Relaxed structures from a DFT study of cyclo[CH2CH2CH2CH2CH2CH2] adsorbed on N/Ti-terminated TiN(100)

They can include metastable forms and reference structures, such as a clean host or a free molecule. Learned potentials proposed many of the starting structures, and made any amorphous part.

A slab (C6H12N48Ti48), relaxed in rev-vdW-DF2 with the first 48 atoms held:
114
Lattice="10.7848 0 0 -4.148 9.9552 0 0 0 25" pbc="T T F"
N 0.01 0 6
Ti 2.084 0.415 6
N 4.158 0.83 6
Ti 6.232 1.244 6
N 8.306 1.659 6
Ti -0.405 2.074 6
N 1.669 2.489 6
Ti 3.743 2.904 6
N 5.817 3.318 6
Ti 7.891 3.733 6
N -0.82 4.148 6
Ti 1.254 4.563 6
N 3.328 4.978 6
Ti 5.402 5.392 6
N 7.476 5.807 6
Ti -1.234 6.222 6
N 0.84 6.637 6
Ti 2.914 7.052 6
N 4.988 7.466 6
Ti 7.062 7.881 6
N -1.649 8.296 6
Ti 0.425 8.711 6
N 2.499 9.126 6
Ti 4.573 9.54 6
Ti 0.01 0 8.115
N 2.084 0.415 8.115
Ti 4.158 0.83 8.115
N 6.232 1.244 8.115
Ti 8.306 1.659 8.115
N -0.405 2.074 8.115
Ti 1.669 2.489 8.115
N 3.743 2.904 8.115
Ti 5.817 3.318 8.115
N 7.891 3.733 8.115
Ti -0.82 4.148 8.115
N 1.254 4.563 8.115
Ti 3.328 4.978 8.115
N 5.402 5.392 8.115
Ti 7.476 5.807 8.115
N -1.234 6.222 8.115
Ti 0.84 6.637 8.115
N 2.914 7.052 8.115
Ti 4.988 7.466 8.115
N 7.062 7.881 8.115
Ti -1.649 8.296 8.115
N 0.425 8.711 8.115
Ti 2.499 9.126 8.115
N 4.573 9.54 8.115
N 0.01 0 10.243
Ti 2.086 0.416 10.222
N 4.159 0.83 10.243
Ti 6.232 1.242 10.222
N 8.306 1.659 10.244
Ti -0.404 2.077 10.222
N 1.669 2.489 10.243
Ti 3.743 2.902 10.222
N 5.818 3.319 10.242
Ti 7.892 3.738 10.224
N -0.82 4.148 10.243
Ti 1.253 4.562 10.222
N 3.329 4.978 10.243
Ti 5.406 5.398 10.227
N 7.477 5.808 10.238
Ti -1.238 6.22 10.224
N 0.84 6.637 10.245
Ti 2.918 7.054 10.225
N 4.988 7.467 10.237
Ti 7.059 7.877 10.226
N -1.649 8.296 10.243
Ti 0.427 8.712 10.222
N 2.499 9.125 10.243
Ti 4.572 9.536 10.224
Ti 0.011 0.002 12.235
Ti 4.159 0.83 12.238
Ti 8.306 1.659 12.238
Ti 1.67 2.489 12.238
Ti 5.817 3.316 12.234
Ti -0.819 4.148 12.238
Ti 3.328 4.977 12.235
Ti 7.479 5.807 12.24
Ti 0.84 6.637 12.238
Ti 4.989 7.469 12.24
Ti -1.648 8.297 12.236
Ti 2.499 9.126 12.238
N 2.084 0.415 12.39
N 6.232 1.245 12.389
N -0.404 2.074 12.389
N 3.744 2.904 12.39
N 7.891 3.731 12.389
N 1.255 4.563 12.389
N 5.401 5.389 12.376
N -1.232 6.223 12.389
N 2.913 7.051 12.39
N 7.064 7.884 12.383
N 0.425 8.711 12.389
N 4.574 9.543 12.387
H 7.122 5.664 14.599
H 5.105 7.303 14.596
H 4.739 4.792 15.122
H 7.363 8.033 15.311
C 7.257 5.893 15.678
C 5.294 7.482 15.677
H 8.332 5.782 15.888
C 6.793 7.327 15.939
H 4.961 8.512 15.878
H 6.759 3.847 16.213
C 4.933 5.034 16.185
H 3.395 6.575 16.21
C 6.431 4.87 16.463
C 4.463 6.466 16.462
H 4.35 4.315 16.784
H 7.004 7.591 16.992
H 6.621 5.008 17.544
H 4.559 6.681 17.543

A slab (C6H12N48Ti48), relaxed in rev-vdW-DF2 with the first 48 atoms held:
114
Lattice="10.7848 0 0 -4.148 9.9552 0 0 0 25" pbc="T T F"
N 0.01 0 6
Ti 2.084 0.415 6
N 4.158 0.83 6
Ti 6.232 1.244 6
N 8.306 1.659 6
Ti -0.405 2.074 6
N 1.669 2.489 6
Ti 3.743 2.904 6
N 5.817 3.318 6
Ti 7.891 3.733 6
N -0.82 4.148 6
Ti 1.254 4.563 6
N 3.328 4.978 6
Ti 5.402 5.392 6
N 7.476 5.807 6
Ti -1.234 6.222 6
N 0.84 6.637 6
Ti 2.914 7.052 6
N 4.988 7.466 6
Ti 7.062 7.881 6
N -1.649 8.296 6
Ti 0.425 8.711 6
N 2.499 9.126 6
Ti 4.573 9.54 6
Ti 0.01 0 8.115
N 2.084 0.415 8.115
Ti 4.158 0.83 8.115
N 6.232 1.244 8.115
Ti 8.306 1.659 8.115
N -0.405 2.074 8.115
Ti 1.669 2.489 8.115
N 3.743 2.904 8.115
Ti 5.817 3.318 8.115
N 7.891 3.733 8.115
Ti -0.82 4.148 8.115
N 1.254 4.563 8.115
Ti 3.328 4.978 8.115
N 5.402 5.392 8.115
Ti 7.476 5.807 8.115
N -1.234 6.222 8.115
Ti 0.84 6.637 8.115
N 2.914 7.052 8.115
Ti 4.988 7.466 8.115
N 7.062 7.881 8.115
Ti -1.649 8.296 8.115
N 0.425 8.711 8.115
Ti 2.499 9.126 8.115
N 4.573 9.54 8.115
N 0.01 0.001 10.239
Ti 2.081 0.413 10.224
N 4.158 0.83 10.245
Ti 6.236 1.247 10.225
N 8.306 1.66 10.236
Ti -0.407 2.07 10.226
N 1.669 2.489 10.244
Ti 3.745 2.905 10.222
N 5.817 3.318 10.243
Ti 7.891 3.729 10.224
N -0.82 4.148 10.243
Ti 1.255 4.564 10.222
N 3.328 4.977 10.243
Ti 5.402 5.39 10.222
N 7.476 5.808 10.244
Ti -1.234 6.225 10.222
N 0.839 6.637 10.243
Ti 2.912 7.051 10.222
N 4.988 7.467 10.242
Ti 7.062 7.886 10.224
N -1.65 8.296 10.244
Ti 0.423 8.71 10.222
N 2.498 9.126 10.242
Ti 4.576 9.546 10.226
Ti 0.011 0 12.241
Ti 4.158 0.83 12.238
Ti 8.306 1.662 12.239
Ti 1.67 2.489 12.237
Ti 5.817 3.319 12.238
Ti -0.82 4.15 12.236
Ti 3.328 4.978 12.238
Ti 7.476 5.808 12.238
Ti 0.839 6.637 12.238
Ti 4.987 7.464 12.234
Ti -1.649 8.296 12.239
Ti 2.498 9.125 12.235
N 2.085 0.416 12.39
N 6.23 1.244 12.39
N -0.404 2.076 12.385
N 3.743 2.904 12.389
N 7.891 3.736 12.386
N 1.254 4.563 12.39
N 5.402 5.393 12.389
N -1.234 6.222 12.389
N 2.914 7.052 12.39
N 7.061 7.88 12.389
N 0.425 8.711 12.39
N 4.57 9.537 12.374
H 8.281 1.555 14.59
H 6.136 9.844 14.6
H 3.728 8.983 15.028
H -0.254 2.226 15.386
C 10.39 0.08 15.689
C 8.447 1.692 15.68
H 8.12 2.72 15.905
H -3.476 9.903 15.93
C 9.935 1.511 15.979
H 6.522 0.794 16.129
H 5.702 7.98 16.145
C 3.893 9.191 16.103
C 7.58 0.664 16.409
C 5.38 8.999 16.418
H 3.284 8.461 16.661
H -0.665 1.742 17.044
H 7.645 0.846 17.498
H 5.54 9.099 17.507

A slab (C6H12N48Ti48), relaxed in rev-vdW-DF2 with the first 48 atoms held:
114
Lattice="10.7848 0 0 -4.148 9.9552 0 0 0 25" pbc="T T F"
N 0.01 0 6
Ti 2.084 0.415 6
N 4.158 0.83 6
Ti 6.232 1.244 6
N 8.306 1.659 6
Ti -0.405 2.074 6
N 1.669 2.489 6
Ti 3.743 2.904 6
N 5.817 3.318 6
Ti 7.891 3.733 6
N -0.82 4.148 6
Ti 1.254 4.563 6
N 3.328 4.978 6
Ti 5.402 5.392 6
N 7.476 5.807 6
Ti -1.234 6.222 6
N 0.84 6.637 6
Ti 2.914 7.052 6
N 4.988 7.466 6
Ti 7.062 7.881 6
N -1.649 8.296 6
Ti 0.425 8.711 6
N 2.499 9.126 6
Ti 4.573 9.54 6
Ti 0.01 0 8.115
N 2.084 0.415 8.115
Ti 4.158 0.83 8.115
N 6.232 1.244 8.115
Ti 8.306 1.659 8.115
N -0.405 2.074 8.115
Ti 1.669 2.489 8.115
N 3.743 2.904 8.115
Ti 5.817 3.318 8.115
N 7.891 3.733 8.115
Ti -0.82 4.148 8.115
N 1.254 4.563 8.115
Ti 3.328 4.978 8.115
N 5.402 5.392 8.115
Ti 7.476 5.807 8.115
N -1.234 6.222 8.115
Ti 0.84 6.637 8.115
N 2.914 7.052 8.115
Ti 4.988 7.466 8.115
N 7.062 7.881 8.115
Ti -1.649 8.296 8.115
N 0.425 8.711 8.115
Ti 2.499 9.126 8.115
N 4.573 9.54 8.115
N 0.01 0 10.243
Ti 2.084 0.416 10.225
N 4.158 0.83 10.244
Ti 6.231 1.244 10.222
N 8.306 1.659 10.243
Ti -0.403 2.074 10.224
N 1.669 2.488 10.238
Ti 3.741 2.905 10.226
N 5.817 3.318 10.243
Ti 7.891 3.733 10.221
N -0.82 4.148 10.242
Ti 1.257 4.561 10.226
N 3.329 4.978 10.237
Ti 5.4 5.392 10.224
N 7.476 5.807 10.244
Ti -1.233 6.222 10.222
N 0.84 6.637 10.242
Ti 2.913 7.049 10.225
N 4.988 7.467 10.243
Ti 7.062 7.881 10.222
N -1.649 8.296 10.244
Ti 0.425 8.711 10.222
N 2.499 9.125 10.244
Ti 4.572 9.541 10.222
Ti 0.01 0 12.238
Ti 4.158 0.829 12.238
Ti 8.306 1.659 12.238
Ti 1.669 2.487 12.24
Ti 5.819 3.318 12.236
Ti -0.822 4.148 12.234
Ti 3.331 4.978 12.239
Ti 7.477 5.807 12.238
Ti 0.839 6.638 12.236
Ti 4.988 7.467 12.237
Ti -1.649 8.296 12.238
Ti 2.499 9.126 12.238
N 2.084 0.414 12.39
N 6.232 1.244 12.39
N -0.407 2.074 12.389
N 3.745 2.902 12.385
N 7.891 3.733 12.389
N 1.252 4.564 12.373
N 5.405 5.393 12.386
N -1.235 6.222 12.389
N 2.913 7.053 12.391
N 7.062 7.881 12.389
N 0.425 8.711 12.389
N 4.573 9.54 12.39
H 1.58 3.032 14.586
H 3.366 4.932 14.639
H 0.836 5.486 14.965
H 3.859 2.656 15.478
C 1.713 2.922 15.683
C 3.433 4.771 15.736
H 1.51 1.866 15.923
C 3.154 3.297 16.034
H -0.327 3.581 16.039
H 4.466 5.039 16.011
C 0.987 5.318 16.05
H 2.625 6.746 16.136
C 0.696 3.845 16.359
C 2.424 5.698 16.415
H 0.269 5.971 16.573
H 3.327 3.107 17.109
H 0.734 3.687 17.453
H 2.554 5.63 17.511

A slab (C6H12N48Ti48), relaxed in rev-vdW-DF2 with the first 48 atoms held:
114
Lattice="10.7848 0 0 -4.148 9.9552 0 0 0 25" pbc="T T F"
N 0.01 0 6
Ti 2.084 0.415 6
N 4.158 0.83 6
Ti 6.232 1.244 6
N 8.306 1.659 6
Ti -0.405 2.074 6
N 1.669 2.489 6
Ti 3.743 2.904 6
N 5.817 3.318 6
Ti 7.891 3.733 6
N -0.82 4.148 6
Ti 1.254 4.563 6
N 3.328 4.978 6
Ti 5.402 5.392 6
N 7.476 5.807 6
Ti -1.234 6.222 6
N 0.84 6.637 6
Ti 2.914 7.052 6
N 4.988 7.466 6
Ti 7.062 7.881 6
N -1.649 8.296 6
Ti 0.425 8.711 6
N 2.499 9.126 6
Ti 4.573 9.54 6
Ti 0.01 0 8.115
N 2.084 0.415 8.115
Ti 4.158 0.83 8.115
N 6.232 1.244 8.115
Ti 8.306 1.659 8.115
N -0.405 2.074 8.115
Ti 1.669 2.489 8.115
N 3.743 2.904 8.115
Ti 5.817 3.318 8.115
N 7.891 3.733 8.115
Ti -0.82 4.148 8.115
N 1.254 4.563 8.115
Ti 3.328 4.978 8.115
N 5.402 5.392 8.115
Ti 7.476 5.807 8.115
N -1.234 6.222 8.115
Ti 0.84 6.637 8.115
N 2.914 7.052 8.115
Ti 4.988 7.466 8.115
N 7.062 7.881 8.115
Ti -1.649 8.296 8.115
N 0.425 8.711 8.115
Ti 2.499 9.126 8.115
N 4.573 9.54 8.115
N 0.01 0 10.243
Ti 2.083 0.41 10.224
N 4.158 0.83 10.242
Ti 6.233 1.246 10.222
N 8.306 1.659 10.243
Ti -0.405 2.072 10.222
N 1.669 2.489 10.245
Ti 3.743 2.906 10.222
N 5.817 3.319 10.243
Ti 7.89 3.732 10.222
N -0.82 4.148 10.244
Ti 1.255 4.567 10.224
N 3.328 4.978 10.243
Ti 5.401 5.391 10.222
N 7.476 5.807 10.243
Ti -1.232 6.226 10.226
N 0.839 6.636 10.238
Ti 2.91 7.049 10.224
N 4.988 7.466 10.244
Ti 7.065 7.883 10.224
N -1.649 8.296 10.237
Ti 0.421 8.706 10.226
N 2.499 9.125 10.242
Ti 4.575 9.542 10.222
Ti 0.01 0 12.238
Ti 4.158 0.831 12.235
Ti 8.306 1.659 12.238
Ti 1.669 2.489 12.238
Ti 5.817 3.318 12.238
Ti -0.82 4.147 12.236
Ti 3.329 4.978 12.238
Ti 7.475 5.806 12.236
Ti 0.84 6.635 12.24
Ti 4.987 7.466 12.238
Ti -1.651 8.295 12.24
Ti 2.501 9.127 12.234
N 2.084 0.417 12.39
N 6.232 1.244 12.39
N -0.405 2.074 12.389
N 3.743 2.904 12.389
N 7.891 3.733 12.39
N 1.254 4.561 12.389
N 5.403 5.392 12.389
N -1.236 6.22 12.384
N 2.916 7.053 12.389
N 7.06 7.88 12.388
N 0.427 8.714 12.375
N 4.573 9.54 12.389
H 0.827 7.04 14.589
H -1.405 8.365 14.597
H 0.828 9.583 15.08
H -1.298 6 15.341
C 0.675 6.847 15.672
C -1.495 8.136 15.681
H 1.156 5.879 15.887
H -2.574 8.094 15.898
C -0.827 6.788 15.953
C 0.682 9.33 16.148
H 2.852 0.283 16.188
H 2.428 8.03 16.168
C 1.359 7.985 16.434
C -0.821 9.277 16.445
H 5.309 0.178 16.731
H -0.987 6.512 17.012
H 1.31 7.774 17.518
H -0.976 9.126 17.529

A slab (C6H12N48Ti48), relaxed in rev-vdW-DF2 with the first 48 atoms held:
114
Lattice="10.7848 0 0 -4.148 9.9552 0 0 0 25" pbc="T T F"
N 0.01 0 6
Ti 2.084 0.415 6
N 4.158 0.83 6
Ti 6.232 1.244 6
N 8.306 1.659 6
Ti -0.405 2.074 6
N 1.669 2.489 6
Ti 3.743 2.904 6
N 5.817 3.318 6
Ti 7.891 3.733 6
N -0.82 4.148 6
Ti 1.254 4.563 6
N 3.328 4.978 6
Ti 5.402 5.392 6
N 7.476 5.807 6
Ti -1.234 6.222 6
N 0.84 6.637 6
Ti 2.914 7.052 6
N 4.988 7.466 6
Ti 7.062 7.881 6
N -1.649 8.296 6
Ti 0.425 8.711 6
N 2.499 9.126 6
Ti 4.573 9.54 6
Ti 0.01 0 8.115
N 2.084 0.415 8.115
Ti 4.158 0.83 8.115
N 6.232 1.244 8.115
Ti 8.306 1.659 8.115
N -0.405 2.074 8.115
Ti 1.669 2.489 8.115
N 3.743 2.904 8.115
Ti 5.817 3.318 8.115
N 7.891 3.733 8.115
Ti -0.82 4.148 8.115
N 1.254 4.563 8.115
Ti 3.328 4.978 8.115
N 5.402 5.392 8.115
Ti 7.476 5.807 8.115
N -1.234 6.222 8.115
Ti 0.84 6.637 8.115
N 2.914 7.052 8.115
Ti 4.988 7.466 8.115
N 7.062 7.881 8.115
Ti -1.649 8.296 8.115
N 0.425 8.711 8.115
Ti 2.499 9.126 8.115
N 4.573 9.54 8.115
N 0.01 0 10.244
Ti 2.085 0.416 10.222
N 4.158 0.829 10.243
Ti 6.231 1.242 10.222
N 8.306 1.659 10.245
Ti -0.405 2.076 10.222
N 1.669 2.489 10.243
Ti 3.742 2.902 10.222
N 5.817 3.318 10.242
Ti 7.892 3.737 10.224
N -0.82 4.148 10.243
Ti 1.252 4.561 10.222
N 3.328 4.978 10.242
Ti 5.405 5.397 10.226
N 7.476 5.807 10.238
Ti -1.238 6.22 10.224
N 0.839 6.637 10.245
Ti 2.917 7.054 10.224
N 4.987 7.467 10.238
Ti 7.059 7.877 10.226
N -1.65 8.296 10.244
Ti 0.426 8.712 10.222
N 2.499 9.125 10.243
Ti 4.572 9.536 10.224
Ti 0.01 0.001 12.237
Ti 4.158 0.829 12.238
Ti 8.306 1.659 12.238
Ti 1.669 2.488 12.238
Ti 5.816 3.316 12.234
Ti -0.82 4.147 12.238
Ti 3.326 4.976 12.234
Ti 7.478 5.807 12.241
Ti 0.839 6.636 12.238
Ti 4.986 7.468 12.24
Ti -1.649 8.296 12.237
Ti 2.498 9.126 12.238
N 2.084 0.414 12.39
N 6.231 1.244 12.389
N -0.405 2.074 12.389
N 3.743 2.904 12.389
N 7.89 3.731 12.389
N 1.254 4.562 12.389
N 5.399 5.388 12.373
N -1.233 6.223 12.389
N 2.911 7.05 12.389
N 7.062 7.882 12.387
N 0.424 8.71 12.389
N 4.572 9.542 12.389
H 7.094 5.654 14.584
H 4.931 7.096 14.61
H 4.797 4.538 15.035
H 7.109 8.001 15.391
C 7.195 5.849 15.673
C 5.094 7.248 15.698
H 8.274 5.829 15.895
H 4.664 8.233 15.94
C 6.597 7.222 15.981
H 6.884 3.745 16.118
C 4.957 4.757 16.109
H 3.281 6.145 16.165
C 6.46 4.722 16.404
C 4.351 6.127 16.43
H 4.436 3.965 16.671
H 6.768 7.461 17.047
H 6.622 4.833 17.492
H 4.41 6.308 17.52
